Relaxed structures from a DFT study of these cases:
- cleavage on the (110) plane of Nb (Im-3m)
- the (110) surface of Nb (Im-3m); cut between atomic planes 2.34 Å apart

They can include metastable forms, forms that only their symmetry keeps from distorting, and reference structures, such as a clean host or a free molecule. Many lattices were held, and may come from another functional. Learned potentials proposed many of the starting structures, and made any amorphous part.

A slab (7 Nb atoms), relaxed in r2SCAN with the first atom held:
7
Lattice="2.8608 0 0 -0.9536 2.6972 0 0 0 26.5" pbc="T T F"
Nb 0.001 0.003 13.257
Nb 0.959 1.37 6.357
Nb 0.001 0.015 8.595
Nb 0.953 1.358 10.936
Nb 0.956 1.345 15.578
Nb 1.908 2.688 17.918
Nb 0.951 1.333 20.157
